Relaxed structures from a DFT study of SiO2 (P3121); α-quartz structure, in shear on (10-11) along [-12-10]

They can include metastable forms, forms that only their symmetry keeps from distorting, and reference structures, such as a clean host or a free molecule. Many lattices were held, and may come from another functional.

The crystal (6 O and 3 Si atoms), relaxed in r2SCAN with its shear strain held at 1.4% and its other strains free:
9
Lattice="-2.3948 -2.6307 3.3451 4.9131 0 0 0.0228 4.2536 3.3451" pbc="T T T"
Si 1.337 -1.395 1.778
O 3.27 1.547 1.99
O 0.35 -0.156 2.096
Si 2.316 2.831 2.227
O 2.805 -1.04 2.347
Si -1.112 0.19 2.681
O 1.391 2.605 3.528
O -1.029 0.401 4.283
O 0.836 1.508 5.829

The crystal (6 O and 3 Si atoms), relaxed in r2SCAN with its shear strain held at 3.5% and its other strains free:
9
Lattice="-2.2969 -2.6278 3.3429 4.9076 0 0 0.0527 4.2511 3.3429" pbc="T T T"
Si 1.383 -1.388 1.777
O 3.318 1.559 1.998
O 0.407 -0.138 2.078
Si 2.331 2.821 2.222
O 2.855 -1.027 2.331
Si -1.051 0.197 2.678
O 1.427 2.57 3.531
O -0.931 0.378 4.283
O 0.915 1.521 5.844

The crystal (6 O and 3 Si atoms), relaxed in r2SCAN with its shear strain held at 7% and its other strains free:
9
Lattice="-2.1357 -2.6185 3.3337 4.8893 0 0 0.1133 4.2456 3.3337" pbc="T T T"
Si 1.458 -1.378 1.774
O 0.501 -0.108 2.045
O 3.389 1.576 1.995
Si 2.358 2.806 2.209
O 2.936 -1.009 2.31
Si -0.949 0.213 2.668
O 1.494 2.512 3.534
O -0.771 0.357 4.276
O 1.052 1.54 5.859

The crystal (6 O and 3 Si atoms), relaxed in r2SCAN with its shear strain held at 10.5% and its other strains free:
9
Lattice="-1.9744 -2.6058 3.3217 4.8617 0 0 0.1812 4.2382 3.3217" pbc="T T T"
Si 1.53 -1.368 1.77
O 0.598 -0.076 2.012
O 3.451 1.591 1.982
Si 2.382 2.791 2.192
O 3.014 -0.996 2.291
Si -0.846 0.23 2.655
O 1.566 2.454 3.537
O -0.614 0.345 4.264
O 1.193 1.558 5.87

The crystal (6 O and 3 Si atoms), relaxed in r2SCAN with its shear strain held at 14% and its other strains free:
9
Lattice="-1.8147 -2.5903 3.309 4.8252 0 0 0.2589 4.231 3.309" pbc="T T T"
Si 1.601 -1.358 1.765
O 0.698 -0.042 1.981
O 3.503 1.602 1.966
Si 2.404 2.779 2.175
O 3.091 -0.987 2.275
Si -0.74 0.248 2.643
O 1.642 2.404 3.54
O -0.46 0.34 4.252
O 1.339 1.576 5.876

The crystal (6 O and 3 Si atoms), relaxed in r2SCAN with its shear strain held at 17.5% and its other strains free:
9
Lattice="-1.6592 -2.5745 3.2969 4.7826 0 0 0.3483 4.2265 3.2969" pbc="T T T"
Si 1.669 -1.349 1.758
O 3.548 1.61 1.947
O 0.799 -0.009 1.958
O 3.166 -0.982 2.259
Si -0.634 0.265 2.634
O 1.722 2.369 3.544
O -0.31 0.343 4.242
Si 0.77 0.197 5.454
O 1.498 1.59 5.876

The crystal (6 O and 3 Si atoms), relaxed in r2SCAN with its shear strain held at 21% and its other strains free:
9
Lattice="-1.5069 -2.5629 3.2893 4.7308 0 0 0.4504 4.2283 3.2893" pbc="T T T"
Si 1.735 -1.342 1.75
O 0.903 0.022 1.949
O 3.582 1.611 1.933
O 3.239 -0.984 2.246
Si -0.529 0.279 2.633
O 1.799 2.359 3.552
O -0.164 0.348 4.241
Si 0.947 0.207 5.431
O 1.678 1.599 5.869

The crystal (6 O and 3 Si atoms), relaxed in r2SCAN with its shear strain held at 24.5% and its other strains free:
9
Lattice="-1.3549 -2.5593 3.2863 4.6695 0 0 0.5607 4.2361 3.2863" pbc="T T T"
Si 1.797 -1.339 1.74
O 3.605 1.606 1.931
O 1.01 0.049 1.952
O 3.309 -0.992 2.233
Si -0.422 0.287 2.638
O 1.87 2.373 3.564
O -0.018 0.349 4.246
Si 1.123 0.215 5.416
O 1.872 1.6 5.856

The crystal (6 O and 3 Si atoms), relaxed in r2SCAN with its shear strain held at 28% and its other strains free:
9
Lattice="-1.1974 -2.5619 3.287 4.5973 0 0 0.6707 4.2596 3.287" pbc="T T T"
Si 1.855 -1.339 1.725
O 3.615 1.603 1.948
O 1.117 0.074 1.961
O 3.373 -1.001 2.223
Si -0.313 0.294 2.65
O 1.919 2.425 3.579
O 0.135 0.348 4.256
Si 1.299 0.225 5.411
O 2.086 1.6 5.829

The crystal (6 O and 3 Si atoms), relaxed in r2SCAN with its shear strain held at 31.5% and its other strains free:
9
Lattice="-1.0322 -2.5757 3.2938 4.5188 0 0 0.7736 4.3073 3.2938" pbc="T T T"
O 1.219 0.097 1.967
O 3.62 1.606 2.001
O 3.426 -1.006 2.224
Si -0.202 0.299 2.674
O 1.949 2.521 3.6
O 0.303 0.337 4.271
Si 2.679 2.967 5
Si 1.479 0.234 5.42
O 2.31 1.602 5.78

The crystal (6 O and 3 Si atoms), relaxed in r2SCAN with its shear strain held at 33.25% and its other strains free:
9
Lattice="-0.9375 -2.5835 3.3049 4.475 0 0 0.8091 4.3516 3.3049" pbc="T T T"
O 1.26 0.111 1.963
O 3.616 1.617 2.057
O 3.44 -1.002 2.249
Si -0.146 0.306 2.699
O 1.946 2.607 3.616
O 0.402 0.327 4.285
Si 2.736 3.015 5.002
Si 1.573 0.247 5.439
O 2.43 1.611 5.741

The crystal (6 O and 3 Si atoms), relaxed in r2SCAN with its shear strain held at 38.5% and its other strains free:
9
Lattice="-0.6205 -2.5511 3.315 4.3144 0 0 0.8859 4.5721 3.315" pbc="T T T"
O 1.349 0.186 1.882
Si 2.498 2.945 2.145
O 3.586 1.716 2.246
O 3.444 -0.928 2.364
Si 0.032 0.385 2.762
O 1.922 2.946 3.635
O 0.735 0.375 4.283
Si 2.864 3.274 4.974
O 2.777 1.757 5.544

The crystal (6 O and 3 Si atoms), relaxed in r2SCAN with its shear strain held at 42% and its other strains free:
9
Lattice="-0.3451 -2.4512 3.2787 4.1096 0 0 0.9126 4.8371 3.2787" pbc="T T T"
O 1.377 0.279 1.718
Si 2.44 3.111 2.13
O 3.502 1.868 2.307
O 3.369 -0.81 2.494
Si 0.177 0.529 2.748
O 1.864 3.223 3.62
O 1.004 0.558 4.197
Si 2.896 3.593 4.913
O 2.992 2.03 5.381

The crystal (6 O and 3 Si atoms), relaxed in r2SCAN with its shear strain held at 35% and its other strains free:
9
Lattice="-0.8398 -2.5853 3.3122 4.4293 0 0 0.8412 4.4086 3.3122" pbc="T T T"
O 1.297 0.128 1.95
O 3.612 1.636 2.118
O 3.451 -0.989 2.277
Si -0.089 0.32 2.722
O 1.942 2.705 3.626
O 0.505 0.327 4.292
Si 2.788 3.078 4.997
Si 1.671 0.274 5.452
O 2.547 1.637 5.687

The crystal (6 O and 3 Si atoms), relaxed in r2SCAN with its shear strain held at 36.4% and its other strains free:
9
Lattice="-0.7558 -2.5765 3.3163 4.3879 0 0 0.8614 4.4683 3.3163" pbc="T T T"
O 1.321 0.148 1.931
O 3.604 1.662 2.17
O 3.452 -0.969 2.308
Si -0.042 0.341 2.741
O 1.936 2.8 3.633
O 0.593 0.339 4.295
Si 2.822 3.149 4.991
Si 1.751 0.313 5.46
O 2.642 1.675 5.634

The crystal (6 O and 3 Si atoms), relaxed in PBEsol with its shear strain held at 1.4% and its other strains free:
9
Lattice="-2.4108 -2.6512 3.3673 4.9474 0 0 0.0217 4.2751 3.3673" pbc="T T T"
Si 1.343 -1.402 1.784
O 3.3 1.555 2.015
O 0.342 -0.163 2.104
Si 2.339 2.845 2.242
O 2.813 -1.044 2.367
Si -1.123 0.183 2.705
O 1.403 2.627 3.547
O -1.032 0.385 4.315
O 0.848 1.51 5.859

The crystal (6 O and 3 Si atoms), relaxed in PBEsol with its shear strain held at 3.5% and its other strains free:
9
Lattice="-2.3116 -2.6478 3.3643 4.9414 0 0 0.0513 4.2728 3.3643" pbc="T T T"
Si 1.389 -1.394 1.783
O 3.348 1.567 2.022
O 0.399 -0.144 2.085
Si 2.354 2.835 2.236
O 2.865 -1.032 2.352
Si -1.062 0.192 2.7
O 1.438 2.591 3.55
O -0.933 0.363 4.314
O 0.927 1.523 5.872

The crystal (6 O and 3 Si atoms), relaxed in PBEsol with its shear strain held at 7% and its other strains free:
9
Lattice="-2.1453 -2.6356 3.3518 4.9198 0 0 0.1085 4.2664 3.3518" pbc="T T T"
Si 1.464 -1.384 1.78
O 0.498 -0.11 2.048
O 3.417 1.586 2.013
Si 2.375 2.818 2.221
O 2.948 -1.013 2.326
Si -0.957 0.21 2.685
O 1.5 2.523 3.55
O -0.772 0.346 4.301
O 1.059 1.546 5.89

The crystal (6 O and 3 Si atoms), relaxed in PBEsol with its shear strain held at 10.5% and its other strains free:
9
Lattice="-1.9804 -2.6184 3.3363 4.8903 0 0 0.1742 4.2588 3.3363" pbc="T T T"
Si 1.538 -1.372 1.775
O 0.598 -0.073 2.009
O 3.478 1.603 1.993
Si 2.396 2.803 2.203
O 3.027 -0.998 2.305
Si -0.851 0.232 2.667
O 1.57 2.457 3.551
O -0.614 0.339 4.284
O 1.194 1.569 5.902

The crystal (6 O and 3 Si atoms), relaxed in PBEsol with its shear strain held at 14% and its other strains free:
9
Lattice="-1.8165 -2.5973 3.3205 4.8545 0 0 0.2467 4.2506 3.3205" pbc="T T T"
Si 1.609 -1.359 1.769
O 0.698 -0.035 1.971
O 3.534 1.619 1.973
Si 2.416 2.79 2.184
O 3.105 -0.984 2.286
Si -0.744 0.253 2.651
O 1.644 2.399 3.552
O -0.457 0.338 4.267
O 1.334 1.594 5.91

The crystal (6 O and 3 Si atoms), relaxed in PBEsol with its shear strain held at 17.5% and its other strains free:
9
Lattice="-1.6588 -2.5747 3.3046 4.8126 0 0 0.334 4.2458 3.3046" pbc="T T T"
Si 1.679 -1.346 1.761
O 0.799 0.001 1.942
O 3.58 1.63 1.948
O 3.181 -0.976 2.27
Si -0.637 0.274 2.638
O 1.726 2.358 3.554
O -0.306 0.347 4.252
Si 0.781 0.207 5.468
O 1.49 1.615 5.909

The crystal (6 O and 3 Si atoms), relaxed in PBEsol with its shear strain held at 21% and its other strains free:
9
Lattice="-1.5047 -2.5549 3.2907 4.7631 0 0 0.4334 4.2466 3.2907" pbc="T T T"
Si 1.747 -1.334 1.752
O 0.903 0.037 1.923
O 3.616 1.635 1.924
O 3.256 -0.974 2.255
Si -0.531 0.293 2.628
O 1.808 2.337 3.557
O -0.16 0.361 4.241
Si 0.96 0.225 5.434
O 1.663 1.633 5.902

The crystal (6 O and 3 Si atoms), relaxed in PBEsol with its shear strain held at 24.5% and its other strains free:
9
Lattice="-1.3549 -2.5402 3.2823 4.7042 0 0 0.5472 4.2586 3.2823" pbc="T T T"
Si 1.811 -1.326 1.741
O 1.008 0.069 1.921
O 3.641 1.635 1.908
O 3.327 -0.976 2.242
Si -0.426 0.309 2.627
O 1.888 2.349 3.566
O -0.015 0.378 4.24
Si 1.137 0.248 5.409
O 1.859 1.647 5.888

The crystal (6 O and 3 Si atoms), relaxed in PBEsol with its shear strain held at 28% and its other strains free:
9
Lattice="-1.1985 -2.5379 3.282 4.6287 0 0 0.6636 4.2834 3.282" pbc="T T T"
Si 1.869 -1.324 1.727
O 1.119 0.098 1.931
O 3.649 1.632 1.916
O 3.392 -0.984 2.23
Si -0.315 0.32 2.638
O 1.941 2.399 3.581
O 0.134 0.387 4.249
Si 1.312 0.265 5.4
O 2.076 1.652 5.865

The crystal (6 O and 3 Si atoms), relaxed in PBEsol with its shear strain held at 31.5% and its other strains free:
9
Lattice="-1.0326 -2.5573 3.2897 4.544 0 0 0.7723 4.3223 3.2897" pbc="T T T"
O 1.228 0.119 1.944
O 3.646 1.626 1.966
O 3.449 -1 2.228
Si -0.202 0.319 2.662
O 1.964 2.493 3.604
O 0.299 0.369 4.266
Si 2.693 2.993 4.998
Si 1.488 0.266 5.411
O 2.31 1.639 5.819

The crystal (6 O and 3 Si atoms), relaxed in PBEsol with its shear strain held at 33.25% and its other strains free:
9
Lattice="-0.9372 -2.5744 3.3012 4.497 0 0 0.8103 4.3644 3.3012" pbc="T T T"
O 1.273 0.129 1.946
O 3.641 1.633 2.026
O 3.465 -1.001 2.247
Si -0.144 0.32 2.687
O 1.956 2.58 3.619
O 0.397 0.351 4.281
Si 2.751 3.032 4.999
Si 1.583 0.267 5.431
O 2.433 1.639 5.777

The crystal (6 O and 3 Si atoms), relaxed in PBEsol with its shear strain held at 38.5% and its other strains free:
9
Lattice="-0.6042 -2.5515 3.3208 4.316 0 0 0.8811 4.6049 3.3208" pbc="T T T"
O 1.362 0.205 1.871
Si 2.494 2.964 2.149
O 3.594 1.735 2.247
O 3.454 -0.929 2.378
Si 0.039 0.398 2.765
O 1.907 2.967 3.647
O 0.742 0.39 4.291
Si 2.864 3.307 4.982
O 2.798 1.782 5.558

The crystal (6 O and 3 Si atoms), relaxed in PBEsol with its shear strain held at 42% and its other strains free:
9
Lattice="-0.3277 -2.4575 3.2818 4.1035 0 0 0.9145 4.8635 3.2818" pbc="T T T"
O 1.393 0.297 1.701
Si 2.435 3.127 2.134
O 3.506 1.884 2.313
O 3.38 -0.818 2.5
Si 0.188 0.536 2.745
O 1.846 3.237 3.633
O 1.017 0.562 4.198
Si 2.899 3.616 4.917
O 3.011 2.046 5.394

The crystal (6 O and 3 Si atoms), relaxed in PBEsol with its shear strain held at 35% and its other strains free:
9
Lattice="-0.8342 -2.5841 3.3114 4.4457 0 0 0.8396 4.423 3.3114" pbc="T T T"
O 1.311 0.145 1.935
O 3.632 1.651 2.096
O 3.473 -0.991 2.275
Si -0.085 0.33 2.714
O 1.94 2.685 3.633
O 0.505 0.341 4.291
Si 2.798 3.093 4.997
Si 1.681 0.284 5.45
O 2.555 1.655 5.722

The crystal (6 O and 3 Si atoms), relaxed in RPBE with its shear strain held at 1.4% and its other strains free:
9
Lattice="-2.4935 -2.7392 3.462 5.0964 0 0 0.0385 4.375 3.462" pbc="T T T"
Si 1.344 -1.409 1.786
O 0.193 -0.297 2.108
O 3.453 1.589 2.251
O 2.741 -0.979 2.514
Si 3.896 0.131 2.837
O 1.554 2.88 3.628
O -0.976 0.214 4.455
Si 0.005 0.175 5.762
O 0.958 1.499 5.817

The crystal (6 O and 3 Si atoms), relaxed in RPBE with its shear strain held at 3.5% and its other strains free:
9
Lattice="-2.4121 -2.7358 3.4641 5.0882 0 0 0.1039 4.3742 3.4641" pbc="T T T"
Si 1.392 -1.405 1.791
O 0.254 -0.287 2.125
O 3.481 1.581 2.242
O 2.795 -0.984 2.517
Si 3.944 0.134 2.846
O 1.619 2.888 3.633
O -0.89 0.223 4.463
Si 0.12 0.176 5.751
O 1.081 1.493 5.808

The crystal (6 O and 3 Si atoms), relaxed in RPBE with its shear strain held at 7% and its other strains free:
9
Lattice="-2.2684 -2.7276 3.4763 5.0582 0 0 0.213 4.3692 3.4763" pbc="T T T"
Si 1.47 -1.395 1.797
O 0.37 -0.257 2.176
O 3.512 1.563 2.254
O 2.893 -1.005 2.511
Si 4.014 0.135 2.875
O 1.712 2.923 3.649
O -0.755 0.216 4.493
Si 0.303 0.177 5.75
O 1.28 1.482 5.783

The crystal (6 O and 3 Si atoms), relaxed in RPBE with its shear strain held at 10.5% and its other strains free:
9
Lattice="-2.1687 -2.7137 3.4251 5.0736 0 0 0.3561 4.3189 3.4251" pbc="T T T"
Si 1.495 -1.333 1.697
O 0.08 -0.613 2.027
O 3.682 1.537 2.468
O 2.634 -0.886 2.79
Si 3.994 0.015 2.979
O 2.232 3.459 3.609
O -0.54 -0.022 4.532
O 1.701 1.355 5.101
Si 0.672 0.196 5.623

The crystal (6 O and 3 Si atoms), relaxed in RPBE with its shear strain held at 5.25% and its other strains free:
9
Lattice="-2.3413 -2.7322 3.4693 5.0758 0 0 0.158 4.3726 3.4693" pbc="T T T"
Si 1.431 -1.401 1.795
O 0.309 -0.274 2.147
O 3.5 1.573 2.245
O 2.843 -0.993 2.516
Si 3.98 0.135 2.859
O 1.667 2.904 3.64
O -0.821 0.221 4.476
Si 0.213 0.176 5.749
O 1.181 1.488 5.796

The crystal (6 O and 3 Si atoms), relaxed in RPBE with its shear strain held at 8.75% and its other strains free:
9
Lattice="-2.2354 -2.7147 3.4347 5.0814 0 0 0.2992 4.3328 3.4347" pbc="T T T"
Si 1.454 -1.33 1.695
O 0.042 -0.595 2.019
O 3.664 1.556 2.499
O 2.596 -0.868 2.777
Si 3.961 0.02 2.976
O 2.143 3.443 3.61
O -0.605 -0.042 4.533
O 1.598 1.373 5.152
Si 0.573 0.2 5.651

The crystal (6 O and 3 Si atoms), relaxed in RPBE with its shear strain held at 7.44% and its other strains free:
9
Lattice="-2.2497 -2.7265 3.4776 5.0545 0 0 0.2257 4.3699 3.4776" pbc="T T T"
Si 1.48 -1.394 1.798
O 0.384 -0.254 2.18
O 3.517 1.562 2.255
O 2.904 -1.006 2.512
Si 4.023 0.136 2.878
O 1.723 2.927 3.65
O -0.737 0.216 4.496
Si 0.327 0.177 5.75
O 1.305 1.482 5.78

The crystal (6 O and 3 Si atoms), relaxed in RPBE with its shear strain held at 7% and its other strains free:
9
Lattice="-2.301 -2.7193 3.4422 5.0865 0 0 0.2425 4.3498 3.4422" pbc="T T T"
Si 1.412 -1.332 1.697
O 0.002 -0.584 2.008
O 3.649 1.574 2.513
O 2.556 -0.848 2.766
Si 3.925 0.029 2.968
O 2.055 3.42 3.611
O -0.669 -0.052 4.529
O 1.495 1.392 5.21
Si 0.473 0.203 5.677

The crystal (6 O and 3 Si atoms), relaxed in RPBE with its shear strain held at 6.56% and its other strains free:
9
Lattice="-2.2872 -2.7294 3.4751 5.0634 0 0 0.1993 4.3712 3.4751" pbc="T T T"
Si 1.46 -1.397 1.797
O 0.353 -0.262 2.169
O 3.51 1.566 2.253
O 2.88 -1.002 2.514
Si 4.006 0.135 2.872
O 1.702 2.921 3.647
O -0.771 0.216 4.489
Si 0.282 0.177 5.751
O 1.256 1.484 5.785

The crystal (6 O and 3 Si atoms), relaxed in RPBE with its shear strain held at 6.56% and its other strains free:
9
Lattice="-2.3149 -2.7219 3.4434 5.0838 0 0 0.2273 4.3525 3.4434" pbc="T T T"
Si 1.398 -1.331 1.695
O -0.016 -0.586 1.997
O 3.648 1.581 2.528
O 2.536 -0.836 2.765
Si 3.912 0.029 2.967
O 2.029 3.414 3.608
O -0.676 -0.066 4.525
O 1.471 1.395 5.222
Si 0.453 0.201 5.683

The crystal (6 O and 3 Si atoms), relaxed in RPBE with its shear strain held at 6.12% and its other strains free:
9
Lattice="-2.3182 -2.733 3.4777 5.0744 0 0 0.2004 4.3733 3.4777" pbc="T T T"
Si 1.45 -1.398 1.795
O 0.324 -0.284 2.171
O 3.508 1.561 2.261
O 2.856 -1.001 2.535
Si 3.994 0.127 2.88
O 1.72 2.955 3.649
O -0.792 0.214 4.496
Si 0.265 0.179 5.753
O 1.256 1.473 5.759
